Relaxed point defects in TiSi8N16Ge3 (Pm)

Each is one defect in a periodic cell, named by the atoms that it adds and removes. Nearby atoms may have rearranged, and its site needn't be the most stable one. Unless it was free, the lattice is the bulk crystal's, which may come from another functional.

N in place of one Si atom (Ge12N65Si31Ti4, charge -4, atomic moments summing to 0.6 μB), loosely relaxed in r2SCAN:
112
Lattice="3.9092 5.9334 -6.6983 3.9092 -5.9334 -6.6983 -11.77 0 -6.7018" pbc="T T T"
Si -3.682 0.068 -17.246
N 3.894 0.002 -15.603
N -3.904 -0.058 -15.521
N -1.079 0.055 -15.374
N -6.63 1.276 -15.367
Si 2.294 0.038 -14.941
Ti -5.684 2.832 -14.876
Ti -5.637 -3.233 -14.808
Ti -5.618 -0.375 -14.722
Si 5.313 -0.044 -14.618
Si -2.567 -2.933 -14.483
Si -2.554 0.033 -14.481
Si -2.567 3.016 -14.499
N -5.553 -4.882 -13.581
N -2.566 1.531 -13.551
N -2.494 -1.443 -13.547
N -5.313 -2.152 -13.447
N 2.517 0.009 -13.211
N -5.458 3.052 -12.972
N -5.432 0.225 -12.892
Si 2.486 -1.48 -12.312
Si 2.535 1.486 -12.268
Si -5.349 -1.279 -12.072
Si -5.429 4.519 -12.08
Si -5.384 1.637 -12.044
Si -2.429 -4.405 -11.822
Si -2.358 -1.452 -11.834
Ge 5.564 -1.509 -11.819
Si -2.374 1.534 -11.833
Ge 5.614 1.456 -11.817
Si -2.382 4.506 -11.837
N -1.535 -2.92 -11.409
N 1.052 -1.469 -11.356
N -1.549 0.051 -11.394
N 1.066 1.497 -11.354
N -1.551 3.015 -11.396
N 6.505 -0.04 -11.325
N -3.928 -4.385 -11.19
N 3.801 -1.526 -11.234
N 3.859 1.46 -11.165
N -3.968 4.515 -11.151
N -6.756 -1.474 -11.084
N -3.92 -1.385 -11.118
N -3.93 1.595 -11.101
N -6.868 -4.459 -10.97
N -6.784 1.542 -11.049
N -6.8 4.488 -11.035
Ge 0.168 -2.949 -10.741
Ge 0.188 0.017 -10.747
Ge 0.188 2.981 -10.743
Si -7.537 -3.014 -10.597
Si -7.512 0.014 -10.628
Si -7.6 3.002 -10.575
Ge -4.192 -4.411 -9.47
Si 3.588 -1.579 -9.516
Si 3.633 1.386 -9.435
Ge -4.123 -1.476 -9.3
Ge -4.119 1.53 -9.282
Ge -4.156 4.512 -9.315
N 2.713 -3.049 -9.055
N 2.75 -0.087 -9.034
N 2.734 2.872 -9.033
N -0.009 -2.975 -8.899
N -7.804 -2.879 -8.874
N 5.135 -1.695 -8.926
N -7.646 0.022 -8.946
N 0.011 -0.005 -8.905
N -7.763 2.941 -8.897
N 0.005 2.964 -8.903
N -4.988 -2.938 -8.675
N -2.374 -1.491 -8.668
N -2.364 1.494 -8.68
N -4.975 3.014 -8.678
N -2.395 4.477 -8.687
N -2.427 -4.436 -8.622
N -4.914 0.029 -8.644
Ti -9.505 -0.075 -8.533
Si -1.584 -0.005 -8.262
Si -1.592 2.994 -8.27
Si -1.604 -2.987 -8.232
Si 1.413 -3.013 -7.924
Si 1.435 -0.032 -7.912
Si 1.426 2.905 -7.901
Si -6.414 0.048 -7.782
N 1.468 -4.49 -6.99
N 1.481 -1.522 -6.996
N 1.482 1.431 -6.958
N 1.463 4.408 -6.999
N -6.451 -1.439 -6.856
N -6.406 1.521 -6.868
N -9.383 -0.22 -6.599
N -1.456 2.983 -6.553
N -1.377 -2.965 -6.501
N -1.441 -0.009 -6.544
Si -1.479 1.49 -5.662
Si -1.404 -1.477 -5.598
Ge 1.673 -1.515 -5.13
Ge 1.625 1.459 -5.012
N -5.45 0.028 -4.719
N -2.89 1.493 -4.679
N 2.638 2.951 -4.704
N 2.61 -2.974 -4.625
N -2.84 -1.473 -4.646
N 2.617 -0.039 -4.571
N -0.177 1.469 -4.595
N -0.083 -1.479 -4.507
Ge -3.746 0.006 -4.05
Si -0.385 1.408 -2.884
Si -0.353 -1.57 -2.794
N 1.23 1.357 -2.523
N -1.186 -0.072 -2.34
N 1.176 -1.68 -2.113

N in place of one Ge atom (Ge11N65Si32Ti4, charge +1), loosely relaxed in r2SCAN:
112
Lattice="3.9092 5.9334 -6.6983 3.9092 -5.9334 -6.6983 -11.77 0 -6.7018" pbc="T T T"
Si -3.673 -0.01 -17.363
N -3.784 0.001 -15.652
N -1.022 0.295 -15.708
N 3.888 -0.004 -15.578
Ti -5.636 -2.977 -14.973
Ti -5.626 -0.008 -15.018
Ti -5.626 2.966 -15.017
Si 2.283 0.022 -14.94
Si 5.301 -0.002 -14.582
Si -2.475 0.066 -14.571
Si -2.476 2.894 -14.57
Si -2.487 -2.957 -14.527
N -2.393 -1.421 -13.662
N -2.464 1.48 -13.596
N 2.474 0.004 -13.207
N -5.383 -2.993 -13.051
N -5.424 -0.004 -13.107
N -5.424 2.963 -13.106
Si 2.476 -1.481 -12.281
Si 2.479 1.48 -12.276
Si -5.381 -1.481 -12.195
Si -5.384 1.479 -12.192
Si -5.381 4.441 -12.195
Si -5.413 -4.454 -12.117
Si -2.312 -1.462 -11.91
Si -2.344 1.48 -11.855
Si -2.312 4.422 -11.91
Ge 5.542 -1.494 -11.806
Ge 5.543 1.48 -11.804
Si -2.377 -4.453 -11.737
N -1.561 -2.952 -11.408
N -1.544 0.007 -11.404
N -1.544 2.953 -11.404
N -3.921 -1.487 -11.271
N 1.044 -1.485 -11.32
N 1.06 1.48 -11.299
N -3.921 4.445 -11.27
N -6.852 -4.453 -11.19
N -6.781 -1.486 -11.16
N 3.806 -1.486 -11.176
N 6.459 -0.01 -11.228
N -3.949 1.479 -11.228
N 3.81 1.479 -11.176
N -6.781 4.446 -11.16
N -6.783 1.48 -11.15
N -4.031 -4.453 -10.936
Si -7.583 -2.963 -10.664
Ge 0.176 -2.968 -10.719
Ge 0.182 -0.001 -10.708
Ge 0.182 2.96 -10.708
Si -7.564 -0.002 -10.632
Si -7.564 2.962 -10.633
N -4.359 -4.452 -9.492
Ge -4.072 -1.57 -9.451
Si 3.529 -1.487 -9.473
Si 3.528 1.479 -9.475
Ge -4.121 1.48 -9.391
Ge -4.073 4.531 -9.45
N -4.933 -3.267 -9.012
N -7.693 -2.972 -8.954
N 2.733 -2.971 -8.988
N 2.73 -0.004 -8.986
N 2.731 2.963 -8.986
N -0.024 -2.967 -8.88
N -7.733 -0.002 -8.917
N -0.029 -0.01 -8.874
N -7.732 2.964 -8.917
N -0.028 2.972 -8.874
N -2.378 -4.455 -8.813
N 5.111 -1.493 -8.768
N -4.971 -0.061 -8.816
N 5.118 1.48 -8.785
N -4.97 3.021 -8.816
N -2.425 -1.507 -8.662
N -2.418 1.481 -8.669
N -2.425 4.467 -8.662
Ti -9.546 0.004 -8.274
Si -1.628 -2.997 -8.243
Si -1.624 -0.006 -8.218
Si -1.622 2.967 -8.218
Si 1.391 -2.969 -7.886
Si 1.387 -0.004 -7.884
Si 1.388 2.964 -7.885
Si -6.396 -0.015 -7.829
N 1.471 -4.451 -6.959
N -6.303 -1.552 -6.963
N 1.468 -1.488 -6.96
N 1.465 1.48 -6.96
N 1.468 4.448 -6.96
N -6.454 1.481 -6.829
N -1.436 -2.979 -6.509
N -1.426 -0.007 -6.497
N -1.426 2.965 -6.498
N -9.29 0.019 -6.353
Si -1.433 -1.494 -5.581
Si -1.427 1.479 -5.576
Ge 1.633 -1.479 -5.107
Ge 1.648 1.48 -5.107
N -5.472 -0.021 -4.711
N -2.865 -1.489 -4.621
N -2.86 1.479 -4.615
N 2.576 2.964 -4.55
N 2.549 -2.963 -4.53
N -0.102 -1.491 -4.476
N 2.576 -0.005 -4.55
N -0.092 1.478 -4.477
Ge -3.734 -0.006 -4.021
Si -0.38 -1.487 -2.774
Si -0.379 1.479 -2.777
N -1.178 -0.003 -2.288
N 1.203 -1.482 -2.069
N 1.202 1.48 -2.074

N in place of one Ge atom (Ge11N65Si32Ti4, charge -1), loosely relaxed in r2SCAN:
112
Lattice="3.9092 5.9334 -6.6983 3.9092 -5.9334 -6.6983 -11.77 0 -6.7018" pbc="T T T"
Si -3.668 0.012 -17.353
N -0.587 1.48 -15.761
N -3.863 0.005 -15.641
N -1.129 0.306 -15.404
Ti -5.644 -2.964 -14.992
Ti -5.666 0.001 -14.964
Ti -5.666 2.962 -14.965
Si 2.353 0.055 -14.931
Si 5.333 -0.006 -14.621
Si -2.478 -2.954 -14.546
Si -2.628 0.042 -14.471
Si -2.628 2.917 -14.47
N -2.525 -1.457 -13.611
N -2.672 1.48 -13.516
N 2.566 -0.017 -13.194
N -5.512 -2.951 -13.108
N -5.434 -0.004 -13.057
N -5.434 2.961 -13.057
Si 2.506 -1.486 -12.293
Si 2.506 1.479 -12.307
Si -5.363 -4.455 -12.186
Si -5.39 -1.504 -12.164
Si -5.391 4.462 -12.165
Si -5.379 1.479 -12.141
Si -2.394 -4.455 -11.887
Si -2.354 -1.505 -11.87
Si -2.354 4.462 -11.87
Ge 5.567 -1.489 -11.836
Si -2.39 1.479 -11.803
Ge 5.561 1.481 -11.845
N -1.527 -2.967 -11.466
N -3.948 -4.46 -11.389
N -1.563 -0.005 -11.413
N 1.057 1.48 -11.355
N -1.563 2.963 -11.413
N 1.066 -1.484 -11.348
N 6.489 -0.003 -11.295
N -6.808 -4.453 -11.171
N -3.953 -1.521 -11.203
N 3.837 -1.503 -11.193
N 3.834 1.48 -11.191
N -3.954 4.476 -11.204
N -6.784 -1.496 -11.121
N -6.788 1.48 -11.124
N -3.974 1.478 -11.148
N -6.784 4.457 -11.121
Ge 0.177 -2.971 -10.753
Si -7.577 -2.985 -10.654
Ge 0.181 -0.005 -10.749
Ge 0.18 2.964 -10.749
Si -7.564 -0.008 -10.625
Si -7.564 2.969 -10.625
Si 3.545 -1.485 -9.502
Si 3.53 1.481 -9.503
Ge -4.078 -1.676 -9.368
Ge -4.079 4.635 -9.37
Ge -4.142 1.479 -9.315
N 2.771 -2.971 -9.012
N 2.727 -0.004 -9.03
N 2.728 2.967 -9.031
N -7.771 -2.978 -8.943
N 0.04 -2.916 -8.917
N -7.737 -0.013 -8.923
N -0.023 0.007 -8.907
N -7.737 2.972 -8.924
N -0.023 2.956 -8.907
N 0.039 5.878 -8.916
N 5.114 -1.465 -8.801
N -4.948 -0.118 -8.787
N 5.089 1.482 -8.768
N -4.947 3.076 -8.787
N -5.038 -3.28 -8.706
N -2.387 -1.532 -8.657
N -2.412 1.48 -8.66
N -2.389 4.491 -8.658
N -2.263 -4.453 -8.635
Ti -9.554 -0.007 -8.294
Si -1.554 -3.03 -8.232
Si -1.617 -0.02 -8.239
Si -1.617 2.98 -8.239
Si 1.424 -2.964 -7.923
Si 1.392 -0.003 -7.92
Si 1.392 2.967 -7.921
Si -6.388 -0.02 -7.848
N 1.499 -4.451 -6.998
N 1.503 -1.479 -6.989
N -6.307 1.48 -6.978
N 1.487 1.482 -6.995
N 1.502 4.443 -6.99
N -6.434 -1.517 -6.912
N -1.343 -2.958 -6.495
N -1.394 -0.007 -6.517
N -1.394 2.964 -6.517
N -9.423 -0.025 -6.411
Si -1.403 -1.489 -5.593
Si -1.411 1.479 -5.601
Ge 1.659 -1.483 -5.137
Ge 1.667 1.481 -5.139
N -5.436 -0.01 -4.767
N 2.579 -2.969 -4.595
N -2.843 -1.492 -4.65
N 2.597 -0.003 -4.59
N -2.834 1.478 -4.637
N 2.597 2.965 -4.592
N -0.071 -1.469 -4.495
N -0.072 1.48 -4.509
Ge -3.731 -0.005 -4.054
Si -0.364 -1.487 -2.804
Si -0.349 1.481 -2.809
N -1.138 0.001 -2.313
N 1.205 -1.505 -2.102
N 1.227 1.482 -2.127

N in place of one Ge atom (Ge11N65Si32Ti4, charge -3), loosely relaxed in r2SCAN:
112
Lattice="3.9092 5.9334 -6.6983 3.9092 -5.9334 -6.6983 -11.77 0 -6.7018" pbc="T T T"
Si -3.701 0.022 -17.359
N -3.859 -0.013 -15.638
N 3.909 -0.022 -15.567
N -1.085 -0.013 -15.452
Ti -5.61 -2.936 -15.304
Ti -5.683 0.015 -14.967
Ti -5.669 2.98 -15.016
Si 2.321 -0.022 -14.922
Si -2.546 -0.018 -14.535
Si 5.325 -0.047 -14.547
Si -2.549 2.962 -14.537
Si -2.434 -2.988 -14.441
N -2.496 -1.478 -13.57
N -2.552 1.476 -13.612
N -5.407 -2.946 -13.165
N 2.5 -0.024 -13.201
N -5.424 0.036 -13.056
N -5.406 2.997 -13.093
Si 2.515 -1.528 -12.284
Si 2.498 1.465 -12.286
Si -5.399 -4.385 -12.213
Si -5.366 -1.506 -12.228
Si -5.324 1.527 -12.163
Si -5.367 4.477 -12.165
Si -2.358 -1.483 -11.851
Si -2.333 1.476 -11.887
Si -2.356 4.438 -11.864
Si -2.364 -4.468 -11.83
Ge 5.559 1.52 -11.815
Ge 5.569 -1.604 -11.741
N -8.823 0.314 -11.602
N -1.539 2.957 -11.457
N -1.573 -2.97 -11.398
N 1.045 -1.513 -11.375
N -1.544 -0.002 -11.442
N 1.043 1.468 -11.354
N 6.462 0.011 -11.3
N -6.807 -4.419 -11.163
N -3.972 -4.441 -11.198
N -3.953 -1.476 -11.207
N 3.815 -1.506 -11.165
N -3.9 1.494 -11.197
N 3.812 1.468 -11.183
N -3.943 4.434 -11.184
N -6.732 -1.477 -11.131
N -6.746 4.497 -11.13
N -6.597 1.575 -11.006
Ge 0.185 -0.029 -10.755
Ge 0.185 -2.998 -10.747
Si -7.609 -2.933 -10.669
Ge 0.179 2.956 -10.729
Si -7.365 0.067 -10.623
N -9.176 3.231 -10.648
Si -7.499 3.033 -10.518
Si 3.497 -1.506 -9.476
Si 3.488 1.467 -9.486
Ge -4.135 -4.464 -9.364
Ge -4.137 -1.5 -9.375
Ge -4.1 1.472 -9.361
Ge -4.102 4.444 -9.343
N 2.685 -0.028 -9.073
N -7.757 -2.957 -8.951
N 2.712 -2.989 -8.996
N -0.054 -0.1 -8.956
N -7.759 0.007 -8.964
N 2.718 2.966 -9.021
N -0.026 -3.009 -8.905
N -0.031 3.007 -8.918
N -4.997 -0.009 -8.768
N 5.071 1.494 -8.775
N -7.591 2.928 -8.829
N -2.409 -4.481 -8.682
N -4.993 -2.98 -8.745
N -2.425 -1.516 -8.69
N 5.016 -1.422 -8.674
N -2.381 1.457 -8.693
N -4.886 2.956 -8.661
N -2.39 4.44 -8.672
Ti -9.58 0.021 -8.263
Si -1.608 -2.992 -8.246
Si -1.601 -0.035 -8.246
Si -1.59 2.945 -8.222
Si 1.39 -2.977 -7.893
Si 1.356 -0.002 -7.936
Si 1.385 2.881 -7.885
Si -6.45 -0.001 -7.828
N 1.356 1.423 -7.15
N 1.448 -4.463 -6.966
N 1.429 -1.492 -6.995
N -6.459 -1.485 -6.9
N -6.392 1.446 -6.854
N 1.491 4.382 -6.924
N -1.442 -2.995 -6.526
N -1.447 -0.04 -6.536
N -1.419 2.941 -6.515
N -9.319 0.023 -6.363
Si -1.45 -1.499 -5.604
Si -1.35 1.442 -5.554
N 2.671 1.425 -5.323
Ge 1.586 -1.286 -5.11
N -2.903 -1.494 -4.675
N -5.485 -0.023 -4.673
N -2.938 1.46 -4.738
N 2.544 -2.895 -4.581
N -0.166 -1.567 -4.491
N -0.156 1.394 -4.456
Ge -3.726 -0.005 -4.022
Si -0.388 1.453 -2.851
Si -0.407 -1.494 -2.801
N -1.181 -0.034 -2.256
N 1.193 -1.464 -2.112
N 1.166 1.459 -2.032

N in place of one Ge atom (Ge11N65Si32Ti4, charge -5), loosely relaxed in r2SCAN:
112
Lattice="3.9092 5.9334 -6.6983 3.9092 -5.9334 -6.6983 -11.77 0 -6.7018" pbc="T T T"
Si -3.661 0.025 -17.38
N -3.836 -0.005 -15.675
N -1.065 -0.026 -15.429
Ti -5.745 -3.178 -15.112
Ti -5.665 -0.062 -15.004
Si 2.313 -0.03 -14.963
Ti -5.678 2.986 -15.02
Si 5.303 -0.052 -14.641
Si -2.528 -2.991 -14.517
Si -2.557 -0.028 -14.547
Si -2.559 2.943 -14.545
N -2.528 -1.496 -13.591
N -2.545 1.457 -13.607
N 2.52 -0.039 -13.246
N -5.401 -2.948 -13.082
N -5.421 0.008 -13.085
N -5.404 2.975 -13.085
Si 2.53 -1.545 -12.333
Si 2.53 1.454 -12.328
Si -5.381 -4.422 -12.203
Si -5.443 -1.484 -12.185
Si -5.364 1.483 -12.183
Si -5.331 4.482 -12.204
Si -2.363 -4.475 -11.858
Si -2.393 -1.497 -11.868
Ge 5.592 -1.549 -11.893
Si -2.346 1.459 -11.881
Ge 5.594 1.523 -11.89
Si -2.337 4.41 -11.851
N -1.588 -2.971 -11.413
N 1.044 -1.515 -11.439
N -1.551 -0.025 -11.446
N 6.515 -0.006 -11.384
N 1.053 1.452 -11.425
N -1.527 2.927 -11.428
N -9.015 3.027 -11.301
N -3.95 -4.455 -11.187
N -6.775 -4.421 -11.153
N -3.985 -1.468 -11.197
N 3.857 -1.537 -11.244
N -6.849 -1.412 -11.155
N 3.849 1.437 -11.239
N -3.928 1.473 -11.199
N -3.923 4.409 -11.184
N -6.708 1.504 -11.11
N -6.699 4.503 -11.145
Ge 0.182 -2.998 -10.79
Ge 0.201 -0.034 -10.781
Ge 0.225 2.946 -10.765
Si -7.612 -2.93 -10.681
Si -7.436 3.023 -10.601
Si -7.692 0.146 -10.533
N -9.197 1.083 -10.061
Si 3.537 -1.531 -9.543
Si 3.54 1.449 -9.533
Ge -4.138 -4.471 -9.367
Ge -4.128 -1.501 -9.365
Ge -4.099 1.462 -9.356
Ge -4.114 4.424 -9.355
N 2.638 -2.953 -9.12
N 2.721 -0.041 -9.137
N 2.731 2.945 -9.124
N -7.75 -3.018 -8.965
N -0.033 -3.006 -8.951
N -0.005 -0.06 -8.969
N -7.664 -0.202 -8.86
N -7.674 3.002 -8.928
N 0.007 2.98 -8.948
N -0.031 5.918 -8.938
N 5.08 -1.505 -8.806
N 5.099 1.455 -8.8
N -2.415 -4.483 -8.685
N -4.984 -2.986 -8.74
N -2.395 -1.52 -8.721
N -4.915 -0.015 -8.678
N -2.359 1.456 -8.731
N -4.934 2.941 -8.701
N -2.388 4.419 -8.695
N 4.679 -4.499 -8.28
Si -1.598 -2.997 -8.272
Si -1.568 -0.036 -8.28
Ti -9.589 0.085 -8.333
Si -1.558 2.933 -8.265
Si 1.394 -2.947 -7.946
Si 1.433 0.022 -7.938
Si 1.447 2.86 -7.93
Si -6.407 -0.051 -7.796
N 1.517 1.441 -7.106
N 1.449 -4.466 -7.047
N 1.462 -1.484 -7.041
N 1.473 4.4 -7.031
N -6.399 -1.537 -6.866
N -6.416 1.455 -6.881
N -1.4 -2.999 -6.557
N -1.418 -0.039 -6.578
N -1.399 2.922 -6.555
N -9.253 0.02 -6.366
Si -1.347 -1.493 -5.63
Si -1.365 1.426 -5.576
Ge 1.81 -1.178 -5.142
N -2.996 1.462 -4.849
N -2.852 -1.507 -4.733
N -5.475 -0.034 -4.703
N 2.574 -2.933 -4.643
N -0.029 -1.549 -4.567
N -0.251 1.325 -4.424
Ge -3.702 -0.02 -4.081
N 1.976 2.215 -3.737
Si -0.368 -1.503 -2.892
Si -0.442 1.428 -2.8
N -1.276 -0.102 -2.393
N 1.175 -1.492 -2.135

N in place of one Ge atom (Ge11N65Si32Ti4, charge -2, atomic moments summing to 0.7 μB), loosely relaxed in r2SCAN:
112
Lattice="3.9092 5.9334 -6.6983 3.9092 -5.9334 -6.6983 -11.77 0 -6.7018" pbc="T T T"
Si -3.676 0.041 -17.355
N -3.834 0.008 -15.638
N -1.057 -0.012 -15.439
Ti -5.604 -2.947 -15.309
Ti -5.656 0.008 -14.974
Ti -5.64 2.985 -14.994
Si 2.327 -0.023 -14.904
Si -2.448 -2.975 -14.459
Si 5.335 -0.064 -14.534
Si -2.525 -0.007 -14.529
Si -2.537 2.965 -14.538
N -2.5 -1.469 -13.573
N -2.539 1.486 -13.599
N -5.404 -2.934 -13.171
N 2.492 -0.019 -13.18
N -5.415 0.045 -13.072
N -5.393 3.011 -13.087
Si 2.497 -1.513 -12.253
Si 2.487 1.47 -12.268
Si -5.392 -4.374 -12.22
Si -5.387 -1.487 -12.233
Si -5.358 1.528 -12.171
Si -5.36 4.489 -12.157
Si -2.373 -4.471 -11.859
Si -2.376 -1.48 -11.854
Si -2.348 1.489 -11.868
Si -2.353 4.447 -11.875
Ge 5.557 1.533 -11.804
Ge 5.572 -1.579 -11.687
N -1.588 -2.971 -11.411
N -1.562 0.003 -11.406
N -1.526 2.968 -11.422
N 1.031 -1.502 -11.332
N 6.47 0.041 -11.272
N 1.048 1.469 -11.313
N -6.808 -4.394 -11.178
N -3.969 -4.438 -11.2
N -3.971 -1.47 -11.208
N 3.805 -1.471 -11.15
N -6.786 -1.435 -11.175
N -3.931 1.508 -11.189
N 3.812 1.491 -11.172
N -3.934 4.441 -11.179
N -6.731 1.572 -11.128
N -6.758 4.505 -11.146
Ge 0.152 -2.995 -10.75
Si -7.565 0.098 -10.757
Si -7.589 -2.904 -10.674
Ge 0.168 -0.017 -10.731
Ge 0.19 2.947 -10.67
N -9.211 3.152 -10.717
Si -7.537 3.039 -10.563
Si 3.512 -1.511 -9.462
Si 3.535 1.462 -9.475
Ge -4.123 -4.46 -9.366
Ge -4.143 -1.488 -9.376
Ge -4.108 1.476 -9.349
Ge -4.082 4.443 -9.336
N 2.713 -2.99 -8.99
N -7.747 -2.949 -8.958
N -7.809 0.025 -9.037
N 2.705 -0.017 -9.025
N 2.753 2.946 -8.96
N -0.038 -3.003 -8.905
N -0.034 -0.014 -8.892
N -7.595 2.949 -8.866
N -5.011 -0.002 -8.779
N 5.111 1.498 -8.785
N 0.028 2.888 -8.809
N 0.01 5.884 -8.849
N -2.399 -4.481 -8.668
N -4.98 -2.976 -8.744
N -2.417 -1.503 -8.682
N 5.033 -1.429 -8.684
N -2.384 1.462 -8.674
N -4.886 2.963 -8.659
N -2.355 4.426 -8.668
Ti -9.582 0.04 -8.252
Si -1.616 -2.987 -8.228
Si -1.616 -0.024 -8.21
Si -1.586 2.934 -8.18
Si 1.379 -3.024 -7.914
Si 1.377 -0.075 -7.929
Si -6.489 0.004 -7.882
Si 1.452 2.901 -7.807
N 1.444 -4.481 -6.955
N 1.406 -1.537 -7.017
N -6.476 -1.476 -6.916
N 1.579 1.338 -6.9
N -6.427 1.448 -6.885
N 1.518 4.376 -6.878
N -1.437 -2.983 -6.501
N -1.443 -0.03 -6.501
N -1.42 2.945 -6.474
N -9.309 0.03 -6.363
N 2.686 1.243 -6.001
Si -1.43 -1.493 -5.572
Si -1.382 1.452 -5.51
Ge 1.608 -1.34 -5.192
N 2.719 0.176 -5.072
N -5.476 -0.018 -4.685
N -2.956 1.458 -4.715
N 2.552 -2.853 -4.595
N -2.852 -1.506 -4.585
N -0.096 -1.515 -4.481
N -0.147 1.418 -4.453
Ge -3.735 -0.014 -4.005
Si -0.37 -1.493 -2.777
Si -0.379 1.451 -2.842
N -1.171 -0.046 -2.243
N 1.222 -1.464 -2.117
N 1.149 1.467 -2.007

N in place of one Ge atom (Ge11N65Si32Ti4, charge -4, atomic moments summing to 0.8 μB), loosely relaxed in r2SCAN:
112
Lattice="3.9092 5.9334 -6.6983 3.9092 -5.9334 -6.6983 -11.77 0 -6.7018" pbc="T T T"
Si -3.667 0.018 -17.385
N -3.837 -0.008 -15.675
N -1.071 -0.026 -15.446
Ti -5.749 -3.116 -15.078
Ti -5.657 -0.047 -15.013
Si 2.312 -0.029 -14.959
Ti -5.66 2.981 -15.028
Si 5.298 -0.046 -14.634
Si -2.536 -2.992 -14.528
Si -2.549 -0.027 -14.549
Si -2.547 2.943 -14.546
N -2.535 -1.499 -13.601
N -2.543 1.457 -13.613
N 2.517 -0.036 -13.241
N -5.409 -2.953 -13.093
N -5.414 0.003 -13.1
N -5.4 2.971 -13.099
Si 2.523 -1.54 -12.327
Si 2.522 1.454 -12.321
Si -5.382 -4.435 -12.204
Si -5.429 -1.484 -12.188
Si -5.353 1.48 -12.191
Si -5.334 4.476 -12.21
Si -2.361 -4.474 -11.868
Si -2.385 -1.499 -11.876
Ge 5.578 -1.547 -11.891
Si -2.342 1.458 -11.885
Ge 5.584 1.517 -11.879
Si -2.338 4.411 -11.859
N -1.549 -0.026 -11.451
N -1.58 -2.975 -11.423
N 1.048 -1.515 -11.42
N 6.502 -0.014 -11.365
N 1.053 1.452 -11.409
N -1.529 2.929 -11.433
N -9.028 2.998 -11.325
N -3.952 -4.458 -11.198
N -6.78 -4.43 -11.162
N -3.979 -1.476 -11.203
N 3.851 -1.532 -11.233
N -6.843 -1.424 -11.167
N 3.843 1.441 -11.229
N -3.926 1.469 -11.205
N -3.928 4.414 -11.194
N -6.715 4.49 -11.157
N -6.705 1.494 -11.126
Ge 0.186 -3 -10.781
Ge 0.197 -0.034 -10.771
Ge 0.219 2.947 -10.761
Si -7.611 -2.938 -10.687
Si -7.674 0.121 -10.562
Si -7.437 3.005 -10.619
N -9.193 1.05 -10.126
Si 3.524 -1.524 -9.537
Si 3.536 1.456 -9.525
Ge -4.133 -4.472 -9.373
Ge -4.123 -1.501 -9.367
Ge -4.1 1.461 -9.36
Ge -4.115 4.424 -9.361
N 2.651 -2.951 -9.088
N 2.729 -0.036 -9.111
N 2.737 2.95 -9.102
N -7.745 -3.011 -8.966
N -0.007 -0.057 -8.958
N -0.031 -3.002 -8.942
N -7.682 -0.179 -8.875
N -7.704 2.988 -8.939
N 0.004 2.98 -8.943
N -0.03 5.917 -8.934
N -4.984 -2.987 -8.753
N 5.086 -1.511 -8.806
N 5.11 1.46 -8.803
N -2.414 -4.482 -8.686
N -2.397 -1.515 -8.71
N -4.93 -0.016 -8.699
N -2.368 1.458 -8.719
N -4.959 2.941 -8.732
N -2.394 4.419 -8.69
N 4.728 -4.489 -8.303
Si -1.598 -2.995 -8.265
Si -1.57 -0.031 -8.266
Ti -9.612 0.066 -8.347
Si -1.561 2.934 -8.258
Si 1.387 -2.945 -7.93
Si 1.426 0.028 -7.923
Si 1.439 2.862 -7.921
Si -6.413 -0.05 -7.807
N 1.509 1.447 -7.092
N 1.451 -4.465 -7.035
N 1.461 -1.481 -7.026
N 1.473 4.405 -7.025
N -6.406 -1.534 -6.876
N -6.429 1.456 -6.893
N -1.408 -0.033 -6.561
N -1.4 -2.999 -6.549
N -1.394 2.927 -6.547
N -9.268 0.013 -6.386
Si -1.351 -1.495 -5.623
Si -1.345 1.437 -5.567
Ge 1.801 -1.197 -5.136
N -2.962 1.461 -4.812
N -2.849 -1.507 -4.718
N -5.472 -0.032 -4.716
N 2.567 -2.94 -4.627
N -0.034 -1.539 -4.553
N -0.207 1.372 -4.414
Ge -3.704 -0.02 -4.078
N 2.004 2.182 -3.755
Si -0.378 -1.499 -2.881
Si -0.444 1.443 -2.792
N -1.262 -0.083 -2.376
N 1.181 -1.485 -2.127
